Relaxed crystal structures

Ho3GeSe2 (Immm), relaxed in r2SCAN:
{"group": "Immm", "cell": {"a": 4.084, "b": 5.736, "c": 12.265}, "sites": [["Ho", "2a", 0, 0, 0], ["Ho", "4i", 0, 0, 0.3423], ["Ge", "2d", 0.5, 0, 0.5], ["Se", "4j", 0.5, 0, 0.169]]}
